Relaxed structures: R-3c NdAlO3(01-12) on I4/mcm Ba3SiO5(001)

2 cells of NdAlO3(01-12) on 1 of Ba3SiO5(001), with [20-2-1] along [100]; the film is strained by −2.8% and −3.5% in the plane and +2.4% along its normal. The learned potential PET-MAD placed the film on the substrate, for up to three pairs of terminations. DFT then relaxed up to 6 Å on each side of the interface, with the rest of the substrate held and the rest of the film rigid, and the same atoms of each slab alone.

The interface (20 Al, 24 Ba, 20 Nd, 100 O and 8 Si atoms), relaxed in r2SCAN+rVV10:
172
Lattice="7.2517 0 0 0 7.2517 0 0 0 56" pbc="T T F"
O 7.238 7.24 6.993
Ba 6.087 1.927 7.056
Ba 1.157 5.317 7.052
O 0.989 2.771 8.668
O 6.267 4.454 8.652
O 2.743 6.19 8.747
O 4.512 1.065 8.761
Si 3.626 7.249 9.631
Si 0.001 3.621 9.654
Ba 3.626 3.628 9.726
Ba 0.002 0.002 9.777
O 2.65 0.859 10.664
O 6.375 2.658 10.664
O 0.876 4.599 10.652
O 4.601 6.378 10.658
O 0 0 12.466
Ba 4.944 1.318 12.466
Ba 1.318 2.308 12.466
O 3.626 3.626 12.466
Ba 5.934 4.944 12.466
Ba 2.308 5.934 12.466
O 2.697 0.929 14.293
O 6.323 2.697 14.293
O 0.929 4.555 14.293
O 4.555 6.323 14.293
Ba 0 0 15.276
Si 3.626 0 15.276
Si 0 3.626 15.276
Ba 3.626 3.626 15.276
O 4.555 0.929 16.26
O 0.929 2.697 16.26
O 6.323 4.555 16.26
O 2.697 6.323 16.26
O 0 0 18.087
Ba 2.308 1.318 18.087
Ba 5.934 2.308 18.087
O 3.626 3.626 18.087
Ba 1.318 4.944 18.087
Ba 4.944 5.934 18.087
O 4.555 0.929 19.913
O 0.929 2.697 19.913
O 6.323 4.555 19.913
O 2.697 6.323 19.913
Ba 0 0 20.897
Si 3.626 0 20.897
Si 0 3.626 20.897
Ba 3.626 3.626 20.897
O 2.697 0.929 21.881
O 6.323 2.697 21.881
O 0.929 4.555 21.881
O 4.555 6.323 21.881
Ba 4.92 1.293 23.697
Ba 1.321 2.304 23.734
O 3.582 3.681 23.722
Ba 5.931 4.95 23.705
Ba 2.319 5.946 23.748
O 0.053 7.226 23.742
O 6.28 2.732 25.22
O 2.852 1.005 25.642
O 0.85 4.543 25.699
O 4.656 6.378 25.711
Si 7.096 3.463 26.445
Ba 3.591 3.705 26.486
Ba 0.082 7.182 26.497
Si 3.743 0.092 26.678
O 0.646 2.317 27.25
O 5.978 4.129 27.412
O 2.759 6.444 27.643
O 4.676 1.02 27.684
Ba 2.208 1.887 29.269
Nd 5.969 2.329 29.389
O 3.763 3.886 29.411
Ba 5.564 5.769 29.351
O 0.156 0.216 29.467
O 0.441 3.918 29.594
Nd 2.002 5.551 29.741
O 4.223 1.93 31.206
O 2.146 0.354 31.295
O 5.724 4.018 31.344
Al 0.273 0.214 31.417
Al 3.93 3.774 31.376
O 3.699 5.671 31.431
O 0.061 2.011 31.479
Al 0.293 3.825 31.478
O 0.498 5.65 31.595
Al 3.908 0.216 31.675
O 2.128 3.647 31.665
O 5.703 7.234 31.69
O 0.445 0.205 33.404
O 3.743 0.252 33.441
Nd 2.057 2.039 33.444
Nd 5.752 1.984 33.362
O 4.062 3.736 33.358
O 0.155 3.8 33.418
Nd 2.091 5.61 33.418
Nd 5.759 5.588 33.39
O 5.733 0.337 35.159
O 2.108 3.957 35.166
Al 0.282 0.176 35.321
Al 3.915 0.175 35.336
O 0.458 1.996 35.325
Al 0.278 3.797 35.342
Al 3.918 3.79 35.313
O 4.083 5.614 35.271
O 3.781 1.972 35.374
O 0.155 5.598 35.374
O 2.081 0.038 35.474
O 5.707 3.664 35.474
O 0.166 0.174 37.244
O 4.033 0.161 37.236
Nd 2.103 1.969 37.234
Nd 5.724 1.99 37.248
O 0.407 3.787 37.236
O 3.792 3.8 37.244
Nd 2.099 5.616 37.248
Nd 5.729 5.595 37.234
O 2.119 0.296 39.007
O 5.744 3.922 39.007
O 4.047 1.989 39.108
O 0.421 5.615 39.108
Al 0.301 0.182 39.158
Al 3.927 0.181 39.157
O 0.182 2 39.208
Al 0.301 3.807 39.157
Al 3.927 3.808 39.158
O 3.808 5.626 39.208
O 5.735 0.066 39.308
O 2.109 3.692 39.308
O 0.435 0.189 41.069
O 3.82 0.202 41.078
Nd 2.126 2.018 41.082
Nd 5.757 1.997 41.068
O 0.194 3.827 41.078
O 4.061 3.815 41.069
Nd 2.131 5.623 41.068
Nd 5.752 5.644 41.082
O 5.772 0.323 42.84
O 2.146 3.949 42.84
O 0.449 2.017 42.941
O 4.075 5.643 42.941
Al 0.329 0.209 42.991
Al 3.954 0.209 42.991
O 3.831 2.018 43.046
Al 0.328 3.835 42.991
Al 3.955 3.835 42.991
O 0.205 5.644 43.046
O 2.139 0.09 43.124
O 5.765 3.716 43.124
O 4.068 0.149 44.897
Nd 5.764 2.024 44.921
O 0.442 3.775 44.897
Nd 2.139 5.65 44.921
O 0.214 0.244 44.966
Nd 2.154 1.978 45.01
O 3.84 3.87 44.966
Nd 5.78 5.604 45.01
Al 3.977 0.182 46.705
Al 0.351 3.808 46.705
O 2.171 0.227 46.806
O 4.061 1.982 46.838
O 5.796 3.853 46.806
O 0.435 5.608 46.838
O 0.188 2.04 46.973
O 3.814 5.666 46.973
Al 0.301 0.208 47.081
O 5.715 0.166 47.087
O 2.089 3.792 47.087
Al 3.927 3.834 47.081
Nd 5.675 2.113 48.632
Nd 2.049 5.739 48.632
O 0.557 0.024 48.916
O 4.183 3.65 48.916

The strained slab of R-3c NdAlO3(01-12) alone (20 Al, 20 Nd and 60 O atoms), relaxed in r2SCAN+rVV10:
100
Lattice="7.2517 0 0 0 7.2517 0 0 0 33.6" pbc="T T F"
O 0.046 0.338 7.131
O 3.642 3.987 7.115
Nd 5.775 1.944 7.484
Nd 2.128 5.591 7.485
Al 0.302 0.2 8.945
O 2.159 0.247 8.885
Al 3.926 3.829 8.918
O 5.788 3.871 8.852
O 4.056 1.986 9.067
O 0.426 5.612 9.09
O 0.171 2.043 9.21
O 3.799 5.671 9.206
Al 3.881 0.216 9.319
O 5.688 0.175 9.278
Al 0.252 3.84 9.318
O 2.061 3.801 9.277
O 0.439 0.151 11.012
Nd 2.079 2.05 10.993
O 4.069 3.774 11.008
Nd 5.702 5.673 10.995
O 3.732 0.259 11.101
Nd 5.715 2.008 11.072
O 0.099 3.88 11.099
Nd 2.091 5.635 11.068
O 5.721 0.337 12.799
O 2.095 3.963 12.795
O 0.438 2.009 12.92
O 4.064 5.635 12.919
Al 0.279 0.185 12.952
Al 3.893 0.194 12.992
O 3.77 1.991 13.023
Al 0.268 3.82 12.991
Al 3.905 3.811 12.951
O 0.144 5.617 13.023
O 2.071 0.057 13.123
O 5.696 3.683 13.123
O 0.156 0.193 14.893
O 4.023 0.18 14.885
Nd 2.092 1.988 14.883
Nd 5.714 2.009 14.897
O 0.397 3.806 14.885
O 3.781 3.819 14.893
Nd 2.088 5.635 14.897
Nd 5.718 5.614 14.883
O 2.108 0.315 16.656
O 5.734 3.94 16.656
Al 0.29 0.201 16.807
Al 3.916 0.2 16.806
O 4.036 2.008 16.756
Al 0.29 3.826 16.806
Al 3.916 3.826 16.807
O 0.41 5.634 16.756
O 0.172 2.019 16.856
O 3.798 5.645 16.856
O 5.724 0.085 16.956
O 2.098 3.71 16.956
O 0.424 0.208 18.718
O 3.809 0.22 18.727
Nd 2.116 2.037 18.73
Nd 5.746 2.016 18.717
O 0.183 3.846 18.727
O 4.05 3.834 18.718
Nd 2.12 5.642 18.717
Nd 5.741 5.663 18.73
O 5.761 0.342 20.489
O 2.135 3.968 20.489
Al 0.318 0.228 20.64
Al 3.944 0.228 20.64
O 0.438 2.036 20.59
Al 0.318 3.854 20.64
Al 3.944 3.854 20.64
O 4.064 5.662 20.59
O 3.82 2.037 20.695
O 0.194 5.662 20.695
O 2.128 0.109 20.773
O 5.754 3.735 20.773
O 4.057 0.168 22.546
O 0.431 3.794 22.546
O 0.203 0.263 22.614
Nd 5.754 2.043 22.57
O 3.829 3.889 22.614
Nd 2.128 5.669 22.57
Nd 2.143 1.997 22.659
Nd 5.769 5.623 22.659
Al 3.966 0.201 24.354
Al 0.34 3.827 24.354
O 2.16 0.246 24.455
O 4.05 2.001 24.487
O 5.786 3.872 24.455
O 0.425 5.627 24.487
O 0.177 2.059 24.622
O 3.803 5.685 24.622
Al 0.291 0.227 24.73
O 5.704 0.185 24.736
O 2.078 3.811 24.736
Al 3.917 3.853 24.73
Nd 5.664 2.132 26.281
Nd 2.038 5.758 26.281
O 0.546 0.043 26.564
O 4.172 3.669 26.564
